Relaxed structures from a DFT study of pyrrole adsorbed on fluorinated α-Al2O3(0001), with 15.3 bridging F per nm²

They can include metastable forms and reference structures, such as a clean host or a free molecule. Learned potentials proposed many of the starting structures, and made any amorphous part.

A slab (Al42C4F42H5NO42), relaxed in r2SCAN+rVV10 with the first 28 atoms held:
136
Lattice="12.5758 0 0 -6.2879 10.891 0 0 0 27" pbc="T T F"
F 10.91 0.639 5
F 1.387 1.123 5.001
F 3.873 1.349 5.001
F 6.419 2.195 5.001
F 9.472 2.679 5
F -0.618 2.905 5
F 1.928 3.751 5
F 4.981 4.235 5
F 7.466 4.461 5
F -2.563 5.307 5
F 0.489 5.791 5
F 2.975 6.017 5
F 5.521 6.863 5
F -4.002 7.347 5
F -1.516 7.573 5
F 1.03 8.419 5.001
F 4.082 8.903 5
F 6.568 9.129 5
F -3.462 9.975 5
F -0.409 10.459 5
F 2.077 10.684 5
Al 5.391 1.038 5.824
Al 0.899 2.593 5.824
Al 8.984 4.149 5.824
Al 4.492 5.705 5.824
Al 0.001 7.261 5.824
Al -4.49 8.817 5.824
Al 3.594 10.373 5.824
Al 2.696 0.519 6.153
Al 10.78 2.075 6.153
Al 6.289 3.631 6.152
Al 1.796 5.186 6.152
Al -2.693 6.742 6.152
Al 5.391 8.299 6.152
Al 0.899 9.854 6.152
O 4.28 0.076 7.066
O 6.778 0.556 7.066
O 9.604 0.923 7.065
O -0.212 1.632 7.065
O 2.287 2.111 7.065
O 5.113 2.48 7.066
O 7.872 3.188 7.065
O 10.371 3.668 7.066
O 0.622 4.036 7.067
O 3.382 4.744 7.065
O 5.88 5.224 7.066
O 8.706 5.592 7.065
O -1.11 6.3 7.066
O 1.389 6.78 7.065
O 4.216 7.148 7.065
O 6.974 7.856 7.066
O -3.103 8.336 7.065
O -0.276 8.704 7.065
O 2.483 9.411 7.066
O 4.982 9.891 7.066
O -4.768 10.259 7.066
Al 0 0.001 7.881
Al 8.086 1.557 7.88
Al 3.593 3.112 7.879
Al -0.898 4.668 7.889
Al 7.188 6.224 7.88
Al 2.695 7.779 7.878
Al -1.796 9.335 7.88
Al 5.39 1.037 8.425
Al 0.898 2.595 8.426
Al 8.985 4.149 8.426
Al 4.493 5.704 8.425
Al -0.001 7.26 8.425
Al -4.491 8.818 8.425
Al 3.594 10.373 8.425
O 8.361 0.111 9.242
O 11.188 0.482 9.24
O 1.113 0.962 9.242
O 3.871 1.668 9.242
O 6.696 2.038 9.242
O 9.195 2.514 9.239
O -0.622 3.225 9.241
O 2.211 3.594 9.238
O 4.708 4.073 9.242
O 7.464 4.78 9.242
O -2.286 5.15 9.242
O 0.213 5.631 9.241
O 2.973 6.336 9.241
O 5.798 6.706 9.242
O 8.298 7.185 9.241
O -1.521 7.895 9.239
O 1.307 8.261 9.242
O 3.808 8.74 9.242
O 6.565 9.448 9.242
O -3.185 9.819 9.241
O -0.684 10.296 9.242
Al 2.695 0.519 10.162
Al 10.78 2.076 10.162
Al 6.29 3.63 10.161
Al 1.796 5.185 10.157
Al -2.693 6.742 10.159
Al 5.391 8.299 10.162
Al 0.898 9.853 10.162
Al 0 0.002 10.476
Al 8.085 1.555 10.475
Al 3.594 3.112 10.473
Al -0.896 4.667 10.495
Al 7.188 6.223 10.475
Al 2.695 7.779 10.471
Al -1.797 9.335 10.474
F 7.057 0.4 11.311
F 9.598 1.238 11.309
F -0.488 1.468 11.309
F 2.569 1.957 11.312
F 5.108 2.8 11.313
F 7.598 3.023 11.311
F -1.943 3.511 11.3
F 0.633 4.34 11.285
F 3.115 4.582 11.311
F 6.16 5.069 11.312
F 8.702 5.911 11.311
F -1.382 6.149 11.301
F 1.673 6.623 11.314
F 4.208 7.466 11.313
F 6.7 7.69 11.312
F -2.828 8.182 11.308
F -0.283 9.021 11.312
F 2.208 9.244 11.312
F 5.26 9.735 11.311
F -4.773 10.579 11.312
F -2.282 10.803 11.311
H 2.269 5.231 14.139
C 0.177 5.506 14.134
H 0.162 6.58 14.063
C -0.846 4.586 14.18
H -1.899 4.815 14.162
N 1.356 4.815 14.188
H -0.769 2.352 14.309
H 1.916 2.758 14.302
C -0.255 3.298 14.259
C 1.11 3.471 14.259

A slab (Al42C4F42H5NO42), relaxed in r2SCAN+rVV10 with the first 28 atoms held:
136
Lattice="12.5758 0 0 -6.2879 10.891 0 0 0 27" pbc="T T F"
F 10.91 0.639 5
F 1.387 1.123 5.001
F 3.873 1.349 5.001
F 6.419 2.195 5.001
F 9.472 2.679 5
F -0.618 2.905 5
F 1.928 3.751 5
F 4.981 4.235 5
F 7.466 4.461 5
F -2.563 5.307 5
F 0.489 5.791 5
F 2.975 6.017 5
F 5.521 6.863 5
F -4.002 7.347 5
F -1.516 7.573 5
F 1.03 8.419 5.001
F 4.082 8.903 5
F 6.568 9.129 5
F -3.462 9.975 5
F -0.409 10.459 5
F 2.077 10.684 5
Al 5.391 1.038 5.824
Al 0.899 2.593 5.824
Al 8.984 4.149 5.824
Al 4.492 5.705 5.824
Al 0.001 7.261 5.824
Al -4.49 8.817 5.824
Al 3.594 10.373 5.824
Al 2.696 0.518 6.153
Al 10.78 2.075 6.152
Al 6.289 3.631 6.152
Al 1.796 5.186 6.152
Al -2.694 6.742 6.153
Al 5.391 8.298 6.152
Al 0.899 9.854 6.152
O 4.28 0.076 7.066
O 6.779 0.556 7.066
O 9.605 0.923 7.066
O -0.212 1.632 7.066
O 2.287 2.112 7.066
O 5.114 2.48 7.066
O 7.873 3.188 7.065
O 10.371 3.667 7.066
O 0.622 4.035 7.066
O 3.382 4.744 7.066
O 5.88 5.224 7.066
O 8.706 5.591 7.065
O -1.109 6.3 7.066
O 1.389 6.779 7.065
O 4.215 7.147 7.066
O 6.974 7.856 7.065
O -3.103 8.336 7.065
O -0.275 8.704 7.066
O 2.483 9.411 7.066
O 4.981 9.891 7.066
O -4.768 10.259 7.066
Al 0.001 0 7.88
Al 8.085 1.557 7.88
Al 3.594 3.111 7.879
Al -0.899 4.668 7.886
Al 7.188 6.224 7.881
Al 2.695 7.779 7.878
Al -1.796 9.335 7.882
Al 5.391 1.037 8.425
Al 0.898 2.594 8.425
Al 8.984 4.149 8.426
Al 4.494 5.705 8.425
Al -0.001 7.26 8.426
Al -4.49 8.817 8.425
Al 3.594 10.373 8.425
O 8.361 0.111 9.242
O 11.189 0.482 9.242
O 1.112 0.962 9.242
O 3.871 1.669 9.242
O 6.697 2.038 9.242
O 9.196 2.515 9.24
O -0.62 3.225 9.243
O 2.208 3.594 9.24
O 4.706 4.073 9.242
O 7.463 4.779 9.241
O -2.286 5.149 9.239
O 0.217 5.628 9.24
O 2.972 6.336 9.242
O 5.798 6.706 9.243
O 8.298 7.184 9.24
O -1.521 7.896 9.238
O 1.307 8.26 9.243
O 3.808 8.74 9.242
O 6.565 9.448 9.242
O -3.185 9.82 9.24
O -0.684 10.297 9.243
Al 2.696 0.518 10.162
Al 10.78 2.075 10.16
Al 6.29 3.631 10.163
Al 1.797 5.185 10.153
Al -2.694 6.743 10.165
Al 5.392 8.297 10.163
Al 0.898 9.854 10.162
Al 0.001 0 10.475
Al 8.086 1.555 10.476
Al 3.595 3.111 10.473
Al -0.902 4.67 10.488
Al 7.19 6.223 10.477
Al 2.697 7.78 10.471
Al -1.798 9.334 10.477
F 7.058 0.4 11.313
F 9.6 1.239 11.309
F -0.485 1.468 11.312
F 2.565 1.959 11.311
F 5.108 2.799 11.312
F 7.599 3.023 11.311
F -1.934 3.508 11.304
F 0.625 4.35 11.306
F 3.107 4.579 11.312
F 6.159 5.069 11.311
F 8.703 5.908 11.307
F -1.372 6.156 11.283
F 1.674 6.622 11.318
F 4.209 7.466 11.312
F 6.701 7.691 11.312
F -2.835 8.186 11.303
F -0.281 9.023 11.311
F 2.208 9.243 11.314
F 5.26 9.736 11.311
F -4.773 10.58 11.312
F -2.282 10.804 11.311
H 0.933 5.95 13.835
H -0.433 3.859 13.995
N -0.053 5.96 14.024
C -0.848 4.848 14.096
C -0.809 7.087 14.189
H -0.361 8.066 14.153
C -2.138 5.273 14.316
H 9.575 4.635 14.421
C -2.113 6.69 14.376
H -2.953 7.346 14.534

A slab (Al42C4F42H5NO42), relaxed in r2SCAN+rVV10 with the first 28 atoms held:
136
Lattice="12.5758 0 0 -6.2879 10.891 0 0 0 27" pbc="T T F"
F 10.91 0.639 5
F 1.387 1.123 5.001
F 3.873 1.349 5.001
F 6.419 2.195 5.001
F 9.472 2.679 5
F -0.618 2.905 5
F 1.928 3.751 5
F 4.981 4.235 5
F 7.466 4.461 5
F -2.563 5.307 5
F 0.489 5.791 5
F 2.975 6.017 5
F 5.521 6.863 5
F -4.002 7.347 5
F -1.516 7.573 5
F 1.03 8.419 5.001
F 4.082 8.903 5
F 6.568 9.129 5
F -3.462 9.975 5
F -0.409 10.459 5
F 2.077 10.684 5
Al 5.391 1.038 5.824
Al 0.899 2.593 5.824
Al 8.984 4.149 5.824
Al 4.492 5.705 5.824
Al 0.001 7.261 5.824
Al -4.49 8.817 5.824
Al 3.594 10.373 5.824
Al 2.696 0.519 6.153
Al 10.78 2.075 6.152
Al 6.289 3.632 6.153
Al 1.798 5.186 6.152
Al -2.695 6.742 6.153
Al 5.391 8.297 6.152
Al 0.899 9.854 6.152
O 4.28 0.076 7.066
O 6.778 0.556 7.066
O 9.604 0.924 7.066
O -0.211 1.632 7.066
O 2.287 2.112 7.067
O 5.113 2.479 7.066
O 7.873 3.188 7.066
O 10.372 3.667 7.065
O 0.622 4.035 7.066
O 3.381 4.744 7.065
O 5.88 5.224 7.066
O 8.706 5.591 7.066
O -1.109 6.3 7.066
O 1.389 6.78 7.066
O 4.215 7.147 7.065
O 6.975 7.856 7.066
O -3.102 8.336 7.065
O -0.276 8.704 7.066
O 2.483 9.412 7.066
O 4.981 9.892 7.065
O -4.767 10.26 7.066
Al 0.001 -0.001 7.879
Al 8.085 1.557 7.881
Al 3.594 3.113 7.881
Al -0.898 4.668 7.88
Al 7.186 6.223 7.889
Al 2.697 7.78 7.881
Al -1.796 9.335 7.879
Al 5.391 1.038 8.426
Al 0.899 2.593 8.425
Al 8.982 4.151 8.426
Al 4.494 5.705 8.426
Al 0.002 7.26 8.425
Al -4.492 8.815 8.426
Al 3.593 10.373 8.425
O 8.362 0.113 9.243
O 11.187 0.486 9.24
O 1.113 0.962 9.244
O 3.87 1.666 9.243
O 6.697 2.038 9.242
O 9.197 2.518 9.243
O -0.62 3.224 9.242
O 2.206 3.593 9.243
O 4.704 4.071 9.241
O 7.464 4.78 9.243
O -2.282 5.149 9.238
O 0.216 5.629 9.242
O 2.972 6.336 9.241
O 5.799 6.704 9.241
O 8.3 7.184 9.241
O -1.519 7.892 9.241
O 1.307 8.262 9.243
O 3.807 8.741 9.24
O 6.563 9.453 9.238
O -3.185 9.817 9.244
O -0.684 10.297 9.243
Al 2.695 0.518 10.161
Al 10.78 2.076 10.162
Al 6.289 3.633 10.162
Al 1.799 5.186 10.163
Al -2.694 6.74 10.157
Al 5.391 8.298 10.163
Al 0.9 9.854 10.163
Al 12.574 0 10.471
Al 8.085 1.557 10.476
Al 3.595 3.111 10.476
Al -0.896 4.668 10.475
Al 7.187 6.226 10.494
Al 2.698 7.779 10.477
Al -1.795 9.333 10.472
F 7.057 0.401 11.312
F 9.599 1.244 11.312
F -0.486 1.467 11.312
F 2.567 1.954 11.314
F 5.108 2.795 11.31
F 7.598 3.024 11.313
F -1.925 3.514 11.311
F 0.617 4.354 11.312
F 3.108 4.578 11.312
F 6.15 5.065 11.306
F 8.714 5.896 11.297
F -1.38 6.138 11.309
F 1.668 6.624 11.312
F 4.212 7.466 11.307
F 6.712 7.715 11.285
F -2.822 8.179 11.313
F -0.283 9.023 11.313
F 2.209 9.247 11.312
F 5.253 9.743 11.306
F -4.777 10.58 11.318
F -2.287 10.797 11.317
H -3.491 7.193 13.96
H -4.662 9.403 14.016
C 8.02 7.297 14.082
N 7.429 8.53 14.122
H 7.17 5.287 14.232
C 7.026 6.355 14.217
C 5.796 7.051 14.341
C 6.076 8.396 14.277
H 5.433 9.258 14.323
H 4.816 6.618 14.461

A slab (Al42C4F42H5NO42), relaxed in r2SCAN+rVV10 with the first 28 atoms held:
136
Lattice="12.5758 0 0 -6.2879 10.891 0 0 0 27" pbc="T T F"
F 10.91 0.639 5
F 1.387 1.123 5.001
F 3.873 1.349 5.001
F 6.419 2.195 5.001
F 9.472 2.679 5
F -0.618 2.905 5
F 1.928 3.751 5
F 4.981 4.235 5
F 7.466 4.461 5
F -2.563 5.307 5
F 0.489 5.791 5
F 2.975 6.017 5
F 5.521 6.863 5
F -4.002 7.347 5
F -1.516 7.573 5
F 1.03 8.419 5.001
F 4.082 8.903 5
F 6.568 9.129 5
F -3.462 9.975 5
F -0.409 10.459 5
F 2.077 10.684 5
Al 5.391 1.038 5.824
Al 0.899 2.593 5.824
Al 8.984 4.149 5.824
Al 4.492 5.705 5.824
Al 0.001 7.261 5.824
Al -4.49 8.817 5.824
Al 3.594 10.373 5.824
Al 2.696 0.519 6.153
Al 10.78 2.075 6.152
Al 6.288 3.631 6.153
Al 1.798 5.187 6.153
Al -2.694 6.742 6.152
Al 5.39 8.298 6.152
Al 0.9 9.854 6.153
O 4.28 0.076 7.066
O 6.778 0.556 7.066
O 9.605 0.925 7.065
O -0.212 1.632 7.066
O 2.287 2.111 7.066
O 5.113 2.48 7.066
O 7.873 3.188 7.066
O 10.371 3.668 7.066
O 0.622 4.035 7.065
O 3.382 4.744 7.065
O 5.88 5.224 7.066
O 8.707 5.592 7.066
O -1.111 6.3 7.065
O 1.388 6.78 7.067
O 4.215 7.147 7.066
O 6.975 7.856 7.066
O -3.103 8.335 7.066
O -0.277 8.704 7.066
O 2.484 9.411 7.067
O 4.982 9.891 7.066
O -4.767 10.259 7.067
Al 0 0 7.881
Al 8.086 1.556 7.88
Al 3.593 3.113 7.882
Al -0.896 4.668 7.879
Al 7.186 6.223 7.88
Al 2.697 7.779 7.888
Al -1.795 9.335 7.878
Al 5.39 1.039 8.425
Al 0.899 2.593 8.426
Al 8.984 4.149 8.425
Al 4.492 5.706 8.426
Al 0.003 7.26 8.425
Al -4.492 8.817 8.425
Al 3.594 10.371 8.426
O 8.361 0.116 9.239
O 11.188 0.482 9.242
O 1.112 0.961 9.242
O 3.871 1.668 9.243
O 6.697 2.04 9.242
O 9.197 2.518 9.242
O -0.624 3.222 9.239
O 2.207 3.593 9.239
O 4.707 4.073 9.241
O 7.465 4.781 9.243
O -2.286 5.151 9.244
O 0.211 5.626 9.238
O 2.973 6.337 9.24
O 5.801 6.706 9.241
O 8.301 7.186 9.243
O -1.518 7.892 9.244
O 1.306 8.264 9.24
O 3.807 8.74 9.243
O 6.565 9.448 9.242
O -3.184 9.817 9.243
O -0.683 10.296 9.242
Al 2.695 0.521 10.163
Al 10.78 2.074 10.162
Al 6.288 3.632 10.163
Al 1.798 5.186 10.165
Al -2.693 6.741 10.159
Al 5.388 8.297 10.163
Al 0.902 9.855 10.157
Al 0 -0.001 10.476
Al 8.085 1.558 10.474
Al 3.593 3.114 10.477
Al -0.894 4.665 10.473
Al 7.186 6.225 10.476
Al 2.693 7.776 10.491
Al -1.795 9.338 10.47
F 7.056 0.402 11.31
F 9.598 1.244 11.311
F -0.486 1.468 11.311
F 2.566 1.957 11.311
F 5.108 2.799 11.311
F 7.599 3.025 11.311
F -1.925 3.513 11.312
F 0.618 4.34 11.3
F 3.109 4.582 11.307
F 6.159 5.069 11.311
F 8.702 5.915 11.313
F -1.384 6.133 11.316
F 1.645 6.622 11.287
F 4.214 7.463 11.309
F 6.703 7.693 11.311
F -2.813 8.18 11.319
F -0.284 9.027 11.316
F 2.215 9.262 11.299
F 5.261 9.736 11.312
F -4.772 10.578 11.311
F -2.282 10.802 11.312
H -0.673 7.436 13.703
H 1.215 9.063 13.929
N 0.256 7.158 13.966
C 1.325 8.002 14.08
H -0.055 5.055 14.155
C 0.65 5.869 14.199
C 2.425 7.239 14.397
C 1.997 5.888 14.473
H 3.423 7.613 14.564
H 2.605 5.029 14.706
